Relaxed structures: Fm-3m YB12(110) on Pm-3m PrHg(110)

1 cell of YB12(110) on 2 of PrHg(110), with [1-10] along [1-10]; the film is strained by +2.2% and +2.2% in the plane and −0.4% along its normal. The learned potential PET-MAD placed the film on the substrate, for up to three pairs of terminations. DFT then relaxed up to 6 Å on each side of the interface, with the rest of the substrate held and the rest of the film rigid, and the same atoms of each slab alone.

The interface (48 B, 10 Hg, 10 Pr and 4 Y atoms), relaxed in r2SCAN+rVV10:
72
Lattice="0 5.4096 0 -7.6502 0 0 0 0 35.84" pbc="T T F"
Pr -3.828 5.393 6.68
Pr -0.003 5.393 6.68
Hg -5.741 2.689 6.87
Hg -1.915 2.689 6.87
Hg -5.73 0.001 9.355
Hg -1.905 0.001 9.355
Pr -7.648 2.701 9.595
Pr -3.823 2.701 9.595
Pr -3.825 0 12.311
Pr 0 0 12.311
Hg -5.738 2.705 12.311
Hg -1.913 2.705 12.311
Hg -5.893 0.027 14.922
Hg -1.762 0.026 14.886
Pr -3.839 2.728 14.945
Pr -0.014 2.731 15.449
Pr -3.763 0.039 17.523
Hg -5.55 2.745 17.831
Hg -2.073 2.745 17.868
Pr -7.58 0.041 18.712
B -5.167 0.88 19.739
B -2.341 0.883 19.73
B -7.574 2.743 19.689
B -5.168 4.611 19.74
B -2.34 4.608 19.729
B -3.752 0.04 20.505
B -6.326 1.829 20.536
B -1.177 1.827 20.533
B -6.327 3.663 20.537
B -1.174 3.666 20.532
Y -3.751 2.747 21.243
B -7.576 0.922 21.487
B -7.577 4.572 21.487
B -3.751 0.039 22.237
B -6.27 1.845 22.323
B -1.232 1.844 22.322
B -6.273 3.65 22.324
B -1.231 3.649 22.321
B -5.033 0.955 23.13
B -2.468 0.954 23.131
B -5.036 4.54 23.131
B -2.466 4.54 23.13
B -7.577 2.745 23.198
Y -7.575 0.044 24.029
B -3.75 1.86 23.989
B -3.751 3.636 23.989
B -5.031 0.948 24.925
B -2.47 0.949 24.927
B -7.575 2.747 24.906
B -5.035 4.547 24.924
B -2.466 4.547 24.922
B -3.752 0.035 25.813
B -6.245 1.849 25.757
B -1.255 1.85 25.759
B -6.248 3.651 25.759
B -1.252 3.651 25.758
B -7.575 0.928 26.535
Y -3.751 2.746 26.516
B -7.577 4.578 26.539
B -3.747 0.027 27.569
B -6.362 1.824 27.572
B -1.137 1.823 27.575
B -6.375 3.684 27.58
B -1.127 3.681 27.58
B -5.127 0.919 28.42
B -2.369 0.916 28.43
B -7.575 2.743 28.404
B -5.137 4.594 28.422
B -2.361 4.591 28.428
B -3.748 1.807 28.867
B -3.753 3.709 28.855
Y -7.579 0.054 29.079

The strained slab of Fm-3m YB12(110) alone (48 B and 4 Y atoms), relaxed in r2SCAN+rVV10:
52
Lattice="0 5.4096 0 -7.6502 0 0 0 0 22.4" pbc="T T F"
B -4.639 0.932 6.534
B -2.834 0.933 6.535
B -5.191 4.776 6.657
B -2.282 4.776 6.657
B -7.561 2.381 6.78
B -6.357 3.671 7.143
B -1.116 3.671 7.143
B -6.039 1.818 7.221
B -1.434 1.819 7.223
B -3.737 5.155 7.471
B -7.561 0.982 7.886
B -7.561 4.639 8.019
Y -3.736 2.781 8.155
B -6.242 1.868 9.03
B -1.231 1.867 9.032
B -6.38 3.697 9.049
B -1.093 3.696 9.048
B -3.737 5.243 9.165
B -5.027 0.942 9.905
B -2.446 0.941 9.906
B -7.561 2.668 9.93
B -5.146 4.548 9.937
B -2.328 4.548 9.936
B -3.736 1.871 10.717
B -3.737 3.695 10.669
Y -7.562 0.072 10.768
B -5.017 0.954 11.7
B -2.456 0.955 11.702
B -7.561 2.753 11.681
B -5.021 4.553 11.699
B -2.453 4.553 11.697
B -6.231 1.855 12.532
B -1.241 1.855 12.534
B -6.234 3.656 12.534
B -1.238 3.657 12.533
B -3.738 0.041 12.588
B -7.561 0.934 13.31
Y -3.737 2.752 13.291
B -7.564 4.584 13.314
B -3.733 0.033 14.344
B -6.348 1.83 14.347
B -1.123 1.829 14.351
B -6.361 3.69 14.354
B -1.113 3.687 14.355
B -5.113 0.925 15.195
B -2.355 0.922 15.205
B -7.561 2.749 15.18
B -5.123 4.6 15.197
B -2.347 4.597 15.203
B -3.735 1.813 15.642
B -3.739 3.715 15.63
Y -7.565 0.06 15.854

The interface (48 B, 10 Hg, 10 Pr and 4 Y atoms), relaxed in r2SCAN+rVV10:
72
Lattice="0 5.4096 0 -7.6502 0 0 0 0 35.84" pbc="T T F"
Pr -3.828 5.393 6.635
Pr -0.003 5.393 6.635
Hg -5.741 2.689 6.825
Hg -1.915 2.689 6.825
Hg -5.73 0.001 9.31
Hg -1.905 0.001 9.31
Pr -7.648 2.701 9.55
Pr -3.823 2.701 9.55
Pr -3.825 0 12.266
Pr 0 0 12.266
Hg -5.738 2.705 12.266
Hg -1.913 2.705 12.266
Pr -3.706 2.714 14.952
Pr -0.117 2.714 14.95
Hg -5.737 0.016 15.241
Hg -1.911 0.015 15.283
Hg -5.737 2.752 17.087
Hg -1.911 2.743 17.607
Pr -7.617 0.033 18.351
Pr -3.854 0.032 18.35
B -1.911 0.999 19.899
Y -5.736 2.739 19.881
B -1.911 4.494 19.887
B -5.736 0.025 20.395
B -3.292 1.86 20.454
B -0.53 1.86 20.453
B -3.276 3.614 20.461
B -0.546 3.614 20.462
B -6.937 0.952 21.311
B -4.536 0.952 21.312
B -1.911 2.691 21.27
B -6.942 4.517 21.306
B -4.53 4.517 21.306
Y -1.911 0.02 22.294
B -5.736 1.856 22.324
B -5.736 3.616 22.333
B -1.911 2.712 23.014
B -7.054 0.935 23.114
B -4.42 0.937 23.115
B -7.059 4.534 23.105
B -4.413 4.535 23.105
B -3.185 1.814 23.933
B -0.639 1.812 23.931
B -3.179 3.643 23.905
B -0.643 3.641 23.905
B -5.736 0.038 24.003
B -1.913 0.887 24.841
Y -5.737 2.706 24.842
B -1.909 4.524 24.843
B -5.737 0.067 25.732
B -3.176 1.805 25.729
B -0.646 1.804 25.725
B -3.266 3.623 25.696
B -0.557 3.623 25.698
B -1.913 2.861 26.496
B -7.102 0.881 26.582
B -4.367 0.879 26.585
B -6.99 4.481 26.585
B -4.482 4.482 26.584
Y -1.91 0 27.399
B -5.735 3.498 27.46
B -5.737 1.729 27.592
B -1.913 3.011 28.233
B -7.238 0.933 28.402
B -4.23 0.94 28.41
B -6.795 4.443 28.501
B -4.68 4.444 28.498
B -5.733 0.44 28.899
B -3.466 3.362 28.912
B -0.36 3.362 28.925
B -2.811 1.805 29.075
B -1.005 1.806 29.078

The strained slab of Fm-3m YB12(110) alone (48 B and 4 Y atoms), relaxed in r2SCAN+rVV10:
52
Lattice="0 5.4096 0 -7.6502 0 0 0 0 22.4" pbc="T T F"
Y -5.74 2.621 6.429
B -1.957 0.664 6.673
B -1.892 4.398 6.765
B -0.482 3.5 7.139
B -5.735 0.252 7.202
B -3.105 1.824 7.218
B -3.343 3.51 7.156
B -0.721 1.816 7.262
B -6.8 4.458 7.944
B -4.67 4.462 7.949
B -7.097 0.883 8.102
B -4.376 0.888 8.093
B -1.908 2.978 8.063
B -5.737 1.788 8.951
B -5.735 3.544 9.025
Y -1.909 0.051 9.114
B -1.911 2.847 9.81
B -7.018 4.547 9.815
B -4.453 4.544 9.821
B -7.06 0.946 9.877
B -4.406 0.946 9.868
B -3.178 1.865 10.701
B -0.642 1.865 10.702
B -3.226 3.684 10.685
B -0.594 3.685 10.681
B -5.733 0.095 10.756
B -1.911 0.919 11.611
Y -5.735 2.738 11.611
B -1.907 4.556 11.613
B -5.735 0.099 12.501
B -3.174 1.836 12.498
B -0.644 1.835 12.495
B -3.264 3.654 12.466
B -0.555 3.655 12.467
B -1.911 2.892 13.265
B -7.1 0.912 13.352
B -4.365 0.91 13.355
B -6.988 4.512 13.355
B -4.48 4.513 13.354
Y -1.908 0.032 14.168
B -5.734 3.53 14.23
B -5.735 1.76 14.361
B -1.911 3.043 15.003
B -7.236 0.964 15.172
B -4.228 0.971 15.179
B -6.793 4.474 15.271
B -4.678 4.475 15.268
B -5.731 0.471 15.669
B -3.464 3.393 15.681
B -0.358 3.393 15.695
B -2.809 1.836 15.845
B -1.004 1.838 15.848

The interface (48 B, 10 Hg, 10 Pr and 4 Y atoms), relaxed in r2SCAN+rVV10:
72
Lattice="0 5.4096 0 -7.6502 0 0 0 0 38.4" pbc="T T F"
Pr -3.828 5.393 7.484
Pr -0.003 5.393 7.484
Hg -5.741 2.689 7.674
Hg -1.915 2.689 7.674
Hg -5.73 0.001 10.159
Hg -1.905 0.001 10.159
Pr -7.648 2.701 10.399
Pr -3.823 2.701 10.399
Pr -3.825 0 13.115
Pr 0 0 13.115
Hg -5.738 2.705 13.115
Hg -1.913 2.705 13.115
Hg -5.901 0.131 15.694
Hg -1.772 0.105 15.777
Pr -3.868 2.806 15.808
Pr -7.611 2.819 16.121
Pr -3.954 0.169 18.226
Hg -1.844 2.768 18.454
Hg -5.919 2.903 18.715
Pr -7.511 0.184 19.601
B -3.8 2.075 20.065
B -3.793 3.773 20.106
B -5.096 1.088 20.589
B -5.105 4.743 20.592
B -2.613 2.919 20.827
B -6.324 2.018 21.458
B -6.33 3.808 21.465
Y -2.612 0.218 21.646
B -7.602 1.076 22.31
B -7.611 4.742 22.317
B -4.972 1.097 22.425
B -4.96 4.72 22.417
B -2.412 2.902 22.456
B -6.289 0.187 23.278
B -3.754 2.008 23.296
B -1.136 1.987 23.252
B -3.737 3.821 23.284
B -1.137 3.829 23.268
Y -6.284 2.905 24.026
B -2.443 1.096 24.134
B -2.442 4.734 24.134
B -6.262 0.188 25.001
B -1.158 2.012 25.033
B -3.704 1.99 25.078
B -3.705 3.821 25.063
B -1.179 3.833 25.063
B -7.558 1.118 25.85
B -4.934 1.098 25.928
B -2.449 2.906 25.941
B -7.583 4.728 25.911
B -4.943 4.707 25.906
Y -2.441 0.2 26.749
B -6.261 2.027 26.687
B -6.258 3.787 26.694
B -7.494 1.078 27.609
B -5.077 1.167 27.742
B -2.423 2.885 27.683
B -7.459 4.65 27.692
B -5.056 4.714 27.712
B -1.064 1.976 28.403
B -1.047 3.718 28.541
B -3.805 3.816 28.538
B -6.277 0.212 28.616
B -3.841 2.095 28.569
B -2.473 1.226 29.12
B -2.488 4.75 29.187
Y -6.315 2.96 29.412
B -1.275 2.309 30.134
B -6.623 0.245 30.275
B -1.479 3.935 30.344
B -0.182 1.219 30.636
B -0.315 4.962 30.792
